Relaxed structures: P-3m1 CaCd2Sb2(0001) on F-43m InSb(111)A

4 cells of CaCd2Sb2(0001) on 4 of InSb(111)A, with [2-1-10] along [10-1]; the film is strained by −1.1% and −1.1% in the plane and +0.8% along its normal. The learned potential PET-MAD placed the film on the substrate, for up to three pairs of terminations. DFT then relaxed up to 6 Å on each side of the interface, with the rest of the substrate held and the rest of the film rigid, and the same atoms of each slab alone.

The interface (12 Ca, 24 Cd, 24 In and 48 Sb atoms), relaxed in r2SCAN+rVV10:
108
Lattice="9.2313 0 0 -4.6157 7.9946 0 0 0 60.48" pbc="T T F"
In 9.188 0.015 7.747
Sb -2.288 3.994 10.28
Sb 2.289 3.996 10.285
Sb 0.003 7.962 10.281
Sb 4.62 7.984 10.685
In 2.422 1.385 11.342
In 6.815 1.385 11.341
In 4.617 5.19 11.34
In -0.002 5.319 11.328
Sb 2.308 1.332 14.195
Sb 6.923 1.332 14.195
Sb 0 5.33 14.195
Sb 4.616 5.33 14.195
In 0 2.665 15.137
In 4.616 2.665 15.137
In -2.308 6.662 15.137
In 2.308 6.662 15.137
Sb 0 2.665 17.964
Sb 4.616 2.665 17.964
Sb -2.308 6.662 17.964
Sb 2.308 6.662 17.964
In 0 0 18.906
In 4.616 0 18.906
In -2.308 3.997 18.906
In 2.308 3.997 18.906
Sb 0 0 21.732
Sb 4.616 0 21.732
Sb -2.308 3.997 21.732
Sb 2.308 3.997 21.732
In 2.308 1.332 22.675
In 6.923 1.332 22.675
In 0 5.33 22.675
In 4.616 5.33 22.675
Sb 2.295 1.342 25.498
Sb 6.916 1.329 25.502
Sb -0.002 5.35 25.496
Sb 4.583 5.357 25.5
In -0.016 2.688 26.418
In 4.61 2.684 26.402
In -2.32 6.664 26.421
In 2.284 6.674 26.508
Sb -0.037 2.6 29.23
Sb 4.605 2.694 29.233
Sb -2.424 6.718 29.233
Sb 2.29 6.688 29.341
In 4.522 0.001 30.093
In 2.234 3.975 30.099
In -2.276 4.052 30.057
Cd 9.193 0.019 30.26
Cd 6.918 1.196 32.809
Cd 4.508 5.466 32.807
Cd 0.143 5.484 32.887
Sb 4.318 0.224 32.987
Sb 2.323 3.788 32.998
Sb -2.294 4.035 33.002
Sb 0.23 0.178 33.112
Ca 0.049 2.688 34.984
Ca 4.591 2.697 34.975
Ca -2.308 6.747 35.001
Ca 2.346 6.727 34.987
Sb 2.326 1.38 36.821
Sb 6.936 1.384 36.785
Sb 0.019 5.377 36.772
Sb 4.631 5.37 36.786
Cd 0.01 0.05 37.811
Cd 4.626 0.05 37.811
Cd -2.297 4.047 37.811
Cd 2.318 4.047 37.811
Cd 2.318 1.382 39.769
Cd 6.934 1.382 39.769
Cd 0.01 5.379 39.769
Cd 4.626 5.379 39.769
Sb 0.011 0.05 40.8
Sb 4.626 0.05 40.8
Sb -2.297 4.047 40.8
Sb 2.318 4.047 40.8
Ca 0.01 2.715 42.611
Ca 4.626 2.715 42.611
Ca -2.297 6.712 42.611
Ca 2.318 6.712 42.611
Sb 2.318 1.382 44.423
Sb 6.934 1.382 44.423
Sb 0.01 5.379 44.423
Sb 4.626 5.379 44.423
Cd 0.01 0.05 45.453
Cd 4.626 0.05 45.453
Cd -2.297 4.047 45.453
Cd 2.318 4.047 45.453
Cd 2.318 1.382 47.411
Cd 6.934 1.382 47.411
Cd 0.01 5.379 47.411
Cd 4.626 5.379 47.411
Sb 0.011 0.05 48.442
Sb 4.626 0.05 48.442
Sb -2.297 4.047 48.442
Sb 2.318 4.047 48.442
Ca 0.011 2.715 50.23
Ca 4.626 2.715 50.23
Ca -2.297 6.712 50.23
Ca 2.319 6.712 50.23
Sb 2.316 1.385 52.202
Sb 6.932 1.385 52.202
Sb 0.008 5.383 52.202
Sb 4.624 5.383 52.202
Cd 0.009 0.05 52.784
Cd 4.625 0.05 52.784
Cd -2.299 4.047 52.784
Cd 2.317 4.047 52.784

The strained slab of P-3m1 CaCd2Sb2(0001) alone (12 Ca, 24 Cd and 24 Sb atoms), relaxed in r2SCAN+rVV10:
60
Lattice="9.2313 0 0 -4.6157 7.9946 0 0 0 33.6" pbc="T T F"
Cd 2.299 1.382 6.627
Cd 6.914 1.383 6.627
Cd -0.008 5.38 6.627
Cd 4.606 5.38 6.627
Sb -0.013 0.052 7.222
Sb 4.604 0.052 7.224
Sb -2.32 4.05 7.222
Sb 2.295 4.049 7.223
Ca -0.007 2.713 9.166
Ca 4.609 2.713 9.166
Ca -2.315 6.71 9.166
Ca 2.302 6.711 9.166
Sb 2.308 1.377 10.975
Sb 6.924 1.378 10.975
Sb 0 5.375 10.974
Sb 4.616 5.375 10.975
Cd -0.005 0.048 11.993
Cd 4.611 0.048 11.993
Cd -2.313 4.046 11.993
Cd 2.303 4.046 11.993
Cd 2.303 1.381 13.951
Cd 6.918 1.381 13.951
Cd -0.005 5.378 13.951
Cd 4.611 5.378 13.951
Sb -0.005 0.048 14.982
Sb 4.611 0.048 14.982
Sb -2.313 4.045 14.982
Sb 2.303 4.045 14.982
Ca -0.005 2.713 16.793
Ca 4.611 2.713 16.793
Ca -2.313 6.71 16.793
Ca 2.303 6.71 16.793
Sb 2.303 1.381 18.605
Sb 6.918 1.381 18.605
Sb -0.005 5.378 18.605
Sb 4.611 5.378 18.605
Cd -0.005 0.048 19.635
Cd 4.611 0.048 19.635
Cd -2.313 4.046 19.635
Cd 2.303 4.046 19.635
Cd 2.303 1.381 21.593
Cd 6.918 1.381 21.593
Cd -0.005 5.378 21.593
Cd 4.611 5.378 21.593
Sb -0.005 0.048 22.624
Sb 4.611 0.048 22.624
Sb -2.313 4.045 22.624
Sb 2.303 4.045 22.624
Ca -0.005 2.713 24.413
Ca 4.611 2.713 24.413
Ca -2.312 6.711 24.413
Ca 2.303 6.711 24.413
Sb 2.301 1.384 26.384
Sb 6.916 1.384 26.384
Sb -0.007 5.381 26.384
Sb 4.608 5.381 26.384
Cd -0.007 0.048 26.966
Cd 4.609 0.048 26.966
Cd -2.314 4.046 26.966
Cd 2.301 4.046 26.966

The interface (12 Ca, 24 Cd, 24 In and 48 Sb atoms), relaxed in r2SCAN+rVV10:
108
Lattice="9.2313 0 0 -4.6157 7.9946 0 0 0 57.6" pbc="T T F"
Sb 4.703 0.044 6.9
Sb 9.156 0.042 6.903
Sb 6.927 3.902 6.901
In 2.316 0.722 8.191
In 6.93 1.331 8.197
In -0.515 5.628 8.186
In 5.147 5.63 8.193
Sb 2.31 1.347 10.947
Sb 0.013 5.321 10.947
Sb 4.603 5.32 10.948
Sb 6.924 1.331 11.011
In 0 2.665 11.905
In 4.616 2.665 11.905
In -2.308 6.662 11.905
In 2.308 6.662 11.905
Sb 0 2.665 14.732
Sb 4.616 2.665 14.732
Sb -2.308 6.662 14.732
Sb 2.308 6.662 14.732
In 0 0 15.674
In 4.616 0 15.674
In -2.308 3.997 15.674
In 2.308 3.997 15.674
Sb 0 0 18.5
Sb 4.616 0 18.5
Sb -2.308 3.997 18.5
Sb 2.308 3.997 18.5
In 2.308 1.332 19.443
In 6.923 1.332 19.443
In 0 5.33 19.443
In 4.616 5.33 19.443
Sb 2.308 1.332 22.269
Sb 6.923 1.332 22.269
Sb 0 5.33 22.269
Sb 4.616 5.33 22.269
In 4.616 2.668 23.202
In -2.311 6.665 23.193
In 2.306 6.667 23.197
In 0.001 2.666 23.259
Sb 4.723 2.625 26.019
Sb -2.242 6.675 26.008
Sb 2.329 6.725 26.019
Sb 0.001 2.639 26.116
In 2.372 4.003 26.804
In -2.282 4.064 27.077
In -4.536 7.939 27.072
In 0.012 7.986 27.117
Sb 4.116 5.085 29.066
Cd 0.14 0.045 29.913
Cd 4.61 0.011 29.869
Cd 1.888 3.635 29.926
Cd -2.185 4.132 29.886
Sb 4.545 2.728 30.964
Sb 2.295 6.531 30.95
Sb -0.239 2.541 31.101
Sb -2.247 6.704 31.079
Ca 2.249 1.338 32.847
Ca -0.022 5.254 32.847
Ca 6.849 1.255 32.868
Ca 4.633 5.331 32.865
Sb 6.899 3.95 34.684
Sb 2.289 3.967 34.687
Sb -0.039 7.95 34.653
Sb 4.587 7.966 34.686
Cd -0.031 2.632 35.699
Cd 4.584 2.632 35.699
Cd -2.339 6.629 35.699
Cd 2.276 6.629 35.699
Cd 2.276 3.964 37.658
Cd 6.892 3.964 37.658
Cd -0.031 7.961 37.658
Cd 4.584 7.961 37.658
Sb -0.031 2.631 38.688
Sb 4.584 2.631 38.688
Sb -2.339 6.629 38.688
Sb 2.277 6.629 38.688
Ca 2.276 1.299 40.5
Ca 6.892 1.299 40.5
Ca -0.032 5.296 40.5
Ca 4.584 5.296 40.5
Sb 2.276 3.964 42.311
Sb 6.892 3.964 42.311
Sb -0.032 7.961 42.311
Sb 4.584 7.961 42.311
Cd -0.031 2.632 43.342
Cd 4.584 2.632 43.342
Cd -2.339 6.629 43.342
Cd 2.276 6.629 43.342
Cd 2.276 3.964 45.3
Cd 6.892 3.964 45.3
Cd -0.031 7.961 45.3
Cd 4.584 7.961 45.3
Sb -0.031 2.631 46.331
Sb 4.584 2.631 46.331
Sb -2.339 6.629 46.331
Sb 2.277 6.629 46.331
Ca 2.277 1.299 48.119
Ca 6.892 1.299 48.119
Ca -0.031 5.296 48.119
Ca 4.585 5.296 48.119
Sb 2.274 3.967 50.091
Sb 6.89 3.967 50.091
Sb -0.034 7.965 50.091
Sb 4.582 7.965 50.091
Cd -0.033 2.631 50.672
Cd 4.583 2.631 50.672
Cd -2.341 6.629 50.672
Cd 2.275 6.629 50.672
